Relaxed surfaces of Sc3Te2Se (C2/m)

Miller indices refer to the conventional cell with roughly a = 7.0 Å, b = 12.2 Å, c = 7.1 Å, beta = 109.4°. A slab's termination, or an adsorbate's site, needn't be the most stable one. Unless it was free, the lattice is the bulk crystal's, which may come from another functional.

A (130) slab (18 Sc, 6 Se and 12 Te atoms), relaxed in r2SCAN+rVV10 with the first 17 atoms held:
36
Lattice="7.0306 0 0 -3.4881 11.6189 0 0 0 26.0772" pbc="T T F"
Sc -0.944 5.861 10.877
Sc -2.14 10.074 10.904
Te 3.543 7.432 11.533
Te 2.38 11.249 11.626
Te 4.705 3.446 11.718
Sc 3.357 0.804 12.347
Sc 2.161 5.017 12.375
Sc 0.998 8.729 12.638
Se 0.027 6.331 13.327
Te 1.19 2.442 13.353
Se -1.135 10.172 13.379
Sc -2.106 7.774 14.068
Sc -3.269 11.485 14.331
Sc -0.977 4.079 14.359
Te 4.705 1.438 14.987
Te 3.543 5.254 15.08
Te 2.38 9.07 15.173
Sc -0.137 4.16 7.891
Te 5.676 1.634 7.969
Te 4.573 5.639 8.079
Sc 3.359 3.173 9.189
Sc 2.156 6.564 9.212
Sc 0.859 11.151 9.312
Te -0.003 8.45 9.639
Se 2.188 0.765 9.79
Se 1.138 4.404 10.08
Sc 0.067 2.102 10.594
Sc 0.984 6.597 15.709
Sc -0.201 10.536 15.73
Sc 2.412 2.717 16.184
Se 1.245 0.361 16.797
Se 0.405 4.278 16.822
Te -1.144 8.101 16.993
Sc 6.239 2.047 17.245
Sc 5.186 5.355 17.326
Te 3.991 3.134 18.657

A (021) slab (18 Sc, 6 Se and 12 Te atoms), relaxed in r2SCAN+rVV10 with the first 12 atoms held:
36
Lattice="6.998 0 0 -1.1628 8.9971 0 0 0 27.7785" pbc="T T F"
Se 2.331 3.057 11.932
Sc 1.066 5.389 12.292
Te 0 8.22 12.656
Sc 0.096 2.054 13.02
Se 5.83 4.385 13.38
Sc 4.864 6.812 13.947
Te 4.662 0.519 14.07
Sc 3.595 3.215 14.286
Te 2.331 5.776 14.897
Sc 1.066 8.338 15.508
Te 1.163 2.036 15.724
Sc -0.202 4.74 15.847
Se 4.372 8.112 7.534
Te 3.501 4.102 7.995
Sc 4.29 1.331 8.224
Sc 2.41 6.816 8.73
Se 2.122 0.162 8.864
Sc 1.46 2.756 9.524
Te -0.031 5.358 9.514
Sc 5.787 8.005 9.817
Te 5.917 1.664 10.45
Sc 4.542 4.187 10.873
Sc 3.34 0.643 11.345
Te 3.473 6.888 11.314
Se 5.793 7.178 16.352
Te 4.621 3.315 16.981
Sc 5.856 0.559 17.05
Sc 3.622 6.132 17.577
Se 2.243 8.45 17.84
Sc 2.514 1.959 18.342
Te 1.172 4.736 18.644
Sc -0.193 7.356 18.723
Sc 5.748 3.454 19.496
Te 0.308 1.002 19.859
Sc 3.684 8.735 19.938
Te 4.672 6.032 20.328

A (150) slab (30 Sc, 10 Se and 20 Te atoms), relaxed in r2SCAN+rVV10 with the first 23 atoms held:
60
Lattice="7.0306 0 0 1.2171 17.5857 0 0 0 27.2764" pbc="T T F"
Se 1.19 2.699 11.707
Sc 4.924 7.951 11.68
Sc 5.737 14.674 11.833
Te 2.38 9.621 12.015
Sc 6.087 4.26 12.151
Te 3.57 16.477 12.497
Sc 6.866 11.108 12.844
Te 3.543 5.748 12.98
Sc 0.185 0.695 13.162
Sc 0.998 7.418 13.314
Se 4.732 12.669 13.287
Te 4.705 1.988 13.638
Se 5.895 8.893 13.99
Sc 2.599 14.144 13.962
Sc 2.194 3.281 14.115
Te 7.085 15.814 14.297
Sc 3.761 10.453 14.433
Te 7.058 5.085 14.779
Sc 4.541 17.302 15.126
Te 1.217 11.941 15.262
Sc 4.891 6.888 15.444
Se 1.19 1.276 15.569
Sc 5.703 13.611 15.597
Te 7.774 14.825 7.435
Se 2.236 0.242 8.723
Sc 5.539 16.116 8.682
Sc 6.107 5.591 8.95
Te 3.636 7.106 8.978
Sc 6.642 12.956 9.248
Sc 0.261 1.939 9.475
Se 4.307 14.001 9.452
Te 4.655 3.314 9.604
Sc 1.189 8.256 9.838
Sc 2.243 15.628 9.818
Te 6.021 10.21 9.961
Sc 2.196 4.907 10.424
Te 7.059 17.288 10.722
Sc 3.307 1.221 11.044
Sc 3.868 11.919 10.992
Se 7.075 6.414 11.151
Te 1.296 13.311 11.469
Te 2.307 8.252 15.808
Sc 6.118 2.776 16.208
Se 3.546 15.16 16.18
Sc 6.767 9.637 16.284
Te 3.574 4.301 16.558
Sc 1.383 16.668 16.9
Te 4.624 11.344 17.31
Sc 2.426 13.234 17.399
Sc 1.331 5.947 17.453
Te 4.748 0.698 17.572
Se 6.297 7.568 17.822
Sc 2.086 2.05 17.863
Sc 3.97 8.621 18.042
Te 7.026 14.372 18.279
Sc 4.664 15.987 18.352
Se 7.145 3.775 18.536
Sc 5.068 5.465 18.618
Te 2.518 17.422 19.497
Te 2.822 6.755 19.841

A (021) slab (18 Sc, 6 Se and 12 Te atoms), relaxed in r2SCAN+rVV10 with the first 12 atoms held:
36
Lattice="6.998 0 0 -1.1628 8.9971 0 0 0 27.9848" pbc="T T F"
Sc 5.728 0.501 11.932
Te 4.662 3.332 12.296
Sc 3.595 6.163 12.659
Se 2.331 8.495 13.02
Sc 2.527 1.925 13.587
Te 1.163 4.629 13.709
Sc 0.096 7.324 13.925
Te -0.005 0.889 14.536
Sc 5.728 3.45 15.147
Te 4.662 6.146 15.364
Sc 3.297 8.85 15.486
Se 3.494 2.28 16.053
Te 0.034 8.249 7.663
Sc 0.747 5.441 7.926
Sc 0.058 1.927 8.441
Se 5.55 4.232 8.404
Te 4.646 0.481 9.159
Sc 5 6.851 9.18
Sc 3.447 3.123 9.592
Te 2.441 5.794 10.073
Sc 1.077 8.308 10.549
Sc -0.158 4.72 10.907
Te 1.129 1.987 10.999
Se 5.873 7.153 11.609
Sc 2.281 4.634 16.556
Te 1.118 7.435 16.653
Sc 1.256 1.25 17.252
Se -0.062 3.564 17.466
Sc 6.062 6.011 18.034
Te 4.664 8.791 18.301
Sc 4.601 2.425 18.374
Te 3.69 5.054 19.248
Sc 2.144 7.565 19.246
Sc 1.248 3.872 19.668
Te 2.392 1.223 19.978
Se 0.233 6.185 20.417

A (110) slab (24 Sc, 8 Se and 16 Te atoms), relaxed in r2SCAN+rVV10:
48
Lattice="7.0306 0 0 -2.3254 13.8374 0 0 0 26.5022" pbc="T T F"
Te 1.188 8.744 7.261
Te 3.406 13.747 8.189
Te 4.627 6.687 8.27
Sc 3.231 4.152 8.439
Sc 2.07 11.179 8.373
Sc 0.374 2.249 9.148
Sc -0.905 9.195 9.13
Se 1.042 4.952 9.404
Se -0.118 11.901 9.433
Sc 2.161 7.493 9.75
Sc 3.279 0.629 9.839
Te 4.888 3.088 10.371
Te 3.636 10.051 10.4
Sc 5.953 5.881 10.748
Sc 4.787 12.889 10.686
Se 0.072 8.208 11.335
Se 1.22 1.34 11.42
Sc 2.314 3.741 11.606
Sc 1.05 10.648 11.651
Te 3.47 6.457 12.284
Te 2.304 13.351 12.259
Sc 6.046 2.015 12.794
Sc 4.957 8.919 12.791
Te -1.183 11.66 13.24
Te 0.075 4.703 13.262
Sc 2.202 0.511 13.708
Sc 0.965 7.445 13.711
Te 3.618 3.013 14.243
Te 2.452 9.907 14.218
Sc 4.872 5.716 14.851
Sc 3.609 12.622 14.897
Se -0.003 1.187 15.083
Se -1.18 8.156 15.167
Sc 1.135 3.474 15.817
Sc -0.03 10.483 15.754
Te 2.287 6.313 16.102
Te 1.034 13.276 16.131
Sc 4.969 1.897 16.663
Sc 3.761 8.871 16.752
Se 6.041 4.462 17.069
Se 4.881 11.411 17.099
Sc 0.843 0.278 17.354
Sc -0.203 7.168 17.372
Sc 3.852 5.184 18.129
Sc 2.691 12.212 18.063
Te 1.296 9.677 18.232
Te 2.516 2.617 18.313
Te 4.734 7.62 19.241

A (150) slab (30 Sc, 10 Se and 20 Te atoms), relaxed in r2SCAN+rVV10 with the first 28 atoms held:
60
Lattice="7.0306 0 0 1.2171 17.5857 0 0 0 28.4118" pbc="T T F"
Sc 0.998 10.114 11.697
Te 4.705 4.754 11.833
Sc 2.565 17.286 12.015
Se 5.895 11.675 12.14
Sc 2.161 6.424 12.167
Te 5.868 0.994 12.491
Se 7.058 7.899 12.843
Sc 3.761 13.15 12.815
Sc 3.357 2.287 12.968
Te 1.217 14.82 13.15
Sc 4.924 9.459 13.286
Te 1.19 4.091 13.632
Sc 5.703 16.308 13.979
Te 2.38 10.947 14.115
Sc 6.053 5.894 14.297
Se 2.353 0.282 14.422
Sc 6.866 12.617 14.45
Te 3.543 7.187 14.774
Sc 0.219 1.757 15.097
Se 4.732 14.092 15.125
Sc 1.032 8.481 15.25
Te 4.705 3.427 15.432
Sc 2.599 15.652 15.568
Te 5.895 10.284 15.915
Sc 2.161 4.915 16.261
Te 7.085 17.14 16.397
Sc 3.728 12.087 16.579
Se 7.058 6.476 16.704
Te 4.424 6.213 7.785
Sc 6.796 4.808 7.939
Te 5.664 2.292 8.513
Sc 2.011 7.374 8.758
Te 7.01 9.384 8.902
Sc 3.333 4.01 9.433
Se 1.085 5.385 10.045
Sc 4.807 10.872 9.984
Sc 4.354 0.458 10.233
Te 2.397 12.389 10.159
Sc 6.002 7.022 10.373
Se 2.184 1.751 10.474
Te 3.484 8.594 10.896
Sc 7.092 3.217 11.006
Sc 7.01 13.633 10.965
Te 4.738 15.459 11.106
Sc 3.249 1.094 16.668
Te 1.182 13.423 16.947
Se 1.141 2.706 17.434
Sc 4.941 7.858 17.424
Sc 5.683 14.824 17.399
Te 2.501 9.548 17.618
Sc 6.031 4.375 17.702
Te 3.541 16.521 18.38
Sc 7.256 11.095 18.586
Te 3.557 5.658 18.797
Sc 1.141 7.407 18.793
Se 5.198 12.735 18.938
Sc 2.893 13.837 19.147
Se 6.086 8.895 19.676
Sc 4.01 10.615 19.745
Te 1.76 11.93 20.943

A (22-1) slab (48 Sc, 16 Se and 32 Te atoms), relaxed in r2SCAN+rVV10:
96
Lattice="13.4645 0 0 1.2087 13.9792 0 0 0 26.8934" pbc="T T F"
Te 14.56 13.639 7.29
Se 10.312 2.456 8.012
Se 11.024 9.505 7.959
Sc 11.803 4.632 8.163
Te 7.326 5.247 8.232
Sc 12.677 11.673 8.181
Te 7.907 12.237 8.21
Sc 9.573 7.224 8.452
Sc 8.823 0.258 8.559
Te 3.676 0.927 8.721
Te 4.266 7.885 8.704
Sc 5.46 3.19 9.097
Sc 6.084 10.123 9.061
Te 0.657 3.501 9.284
Sc 2.979 12.698 9.325
Sc 12.1 1.052 9.474
Sc 2.662 5.636 9.527
Te 1.231 10.288 9.477
Sc 12.562 8.072 9.625
Sc 9.248 4.01 10.04
Sc 9.888 11.016 9.969
Se 11.65 13.028 10.115
Se 11.012 5.997 10.183
Te 8.019 8.624 10.432
Te 7.371 1.651 10.503
Sc 5.951 6.42 10.637
Sc 6.538 13.404 10.631
Se 4.805 11.414 10.859
Se 4.3 4.368 11.043
Sc 2.673 2.269 11.12
Sc 3.356 9.209 11.183
Te 0.58 0.092 11.491
Te 1.194 7.047 11.458
Sc 12.764 4.816 11.657
Sc 13.33 11.843 11.678
Te 11.018 2.517 11.94
Te 11.583 9.522 11.918
Sc 9.315 0.168 12.18
Sc 9.877 7.169 12.197
Te 7.928 5.077 12.493
Sc 6.423 10.006 12.473
Te 8.51 12.088 12.45
Sc 5.875 2.97 12.581
Se 4.253 0.792 12.873
Se 4.886 7.78 12.907
Sc 3.815 12.58 12.94
Sc 3.187 5.606 13.019
Te 1.814 10.394 13.443
Te 1.208 3.393 13.45
Sc 13.299 8.181 13.875
Sc 12.671 1.207 13.954
Se 11.6 6.007 13.986
Se 12.233 12.995 14.02
Sc 10.611 10.817 14.312
Te 7.977 1.699 14.443
Sc 10.063 3.781 14.42
Te 8.558 8.71 14.4
Sc 6.609 6.618 14.696
Sc 7.172 13.619 14.713
Te 4.903 4.265 14.975
Te 5.469 11.27 14.953
Sc 3.156 1.944 15.215
Sc 3.722 8.972 15.237
Te 1.828 6.74 15.435
Te 2.442 13.695 15.402
Sc 13.13 4.578 15.71
Sc 13.813 11.518 15.773
Se 12.186 9.419 15.851
Se 11.681 2.373 16.035
Sc 9.949 0.383 16.262
Sc 10.535 7.367 16.257
Te 9.116 12.136 16.39
Te 8.467 5.163 16.462
Se 5.475 7.79 16.711
Se 4.837 0.759 16.778
Sc 6.598 2.771 16.924
Sc 7.238 9.777 16.853
Sc 3.925 5.715 17.268
Te 1.791 3.499 17.416
Sc 13.824 8.151 17.366
Sc 4.386 12.735 17.42
Sc 13.508 1.089 17.569
Te 2.364 10.286 17.609
Sc 10.402 3.664 17.832
Sc 11.026 10.597 17.797
Te 12.22 5.902 18.189
Te 12.81 12.86 18.173
Sc 7.664 13.529 18.335
Sc 6.913 6.563 18.441
Te 8.579 1.55 18.683
Sc 3.809 2.114 18.712
Te 9.16 8.54 18.661
Sc 4.684 9.155 18.73
Se 5.462 4.282 18.935
Se 6.174 11.331 18.882
Te 1.926 0.148 19.604

A (021) slab (36 Sc, 12 Se and 24 Te atoms), relaxed in r2SCAN+rVV10:
72
Lattice="9.072 0 0 1.794 13.8806 0 0 0 28.3452" pbc="T T F"
Te 2.056 1.077 7.211
Te 7.235 2.704 8.082
Te 8.125 9.561 8.066
Sc 4.46 2.077 8.326
Sc 5.308 8.878 8.376
Sc 1.082 3.311 8.697
Sc 1.969 10.201 8.75
Se 3.578 4.424 8.941
Se 4.467 11.27 8.868
Sc 6.165 5.127 9.446
Sc 7.042 11.956 9.437
Te 9.111 5.9 9.556
Te 9.964 12.786 9.56
Sc 3.817 13.684 9.848
Sc 2.957 6.828 9.959
Se 4.536 0.52 10.433
Se 5.461 7.48 10.548
Sc 7.072 1.266 10.794
Sc 7.977 8.222 10.802
Te 0.821 2.205 11.221
Sc 3.655 2.922 11.332
Te 1.697 9.182 11.277
Sc 4.537 9.87 11.325
Te 6.344 3.857 11.941
Te 7.225 10.804 11.956
Sc 9.031 4.839 12.448
Sc 9.91 11.804 12.448
Te 2.759 5.543 12.686
Te 3.645 12.496 12.65
Sc 6.484 13.438 12.903
Sc 5.603 6.466 12.964
Se 7.227 0.248 13.421
Se 8.146 7.175 13.425
Sc 0.657 1.153 13.842
Sc 1.571 8.096 13.857
Te 3.604 1.89 14.173
Te 4.501 8.83 14.173
Sc 6.552 2.626 14.503
Sc 7.432 9.564 14.488
Se 9.053 3.532 14.924
Se 9.928 10.485 14.92
Sc 2.519 4.223 15.443
Sc 3.4 11.195 15.381
Te 5.358 5.164 15.695
Te 6.244 12.117 15.66
Sc 8.165 5.856 15.898
Sc 9.044 12.821 15.897
Te 1.778 6.856 16.389
Te 2.659 13.803 16.404
Sc 3.554 0.858 17.013
Sc 4.466 7.79 17.02
Te 6.388 1.575 17.125
Te 7.306 8.478 17.068
Sc 10.098 9.439 17.543
Sc 9.209 2.514 17.551
Se 3.542 10.18 17.797
Se 2.673 3.259 17.912
Sc 6.045 10.832 18.386
Sc 5.185 3.977 18.497
Te 8.111 4.874 18.786
Te 8.964 11.76 18.79
Sc 1.961 5.704 18.908
Sc 2.838 12.533 18.899
Se 5.424 13.236 19.404
Se 4.536 6.39 19.477
Sc 6.126 0.469 19.648
Sc 7.033 7.46 19.595
Sc 2.749 1.702 20.019
Sc 3.695 8.782 19.97
Te 9.045 1.075 20.264
Te 9.95 8.099 20.279
Te 5.153 2.703 21.134
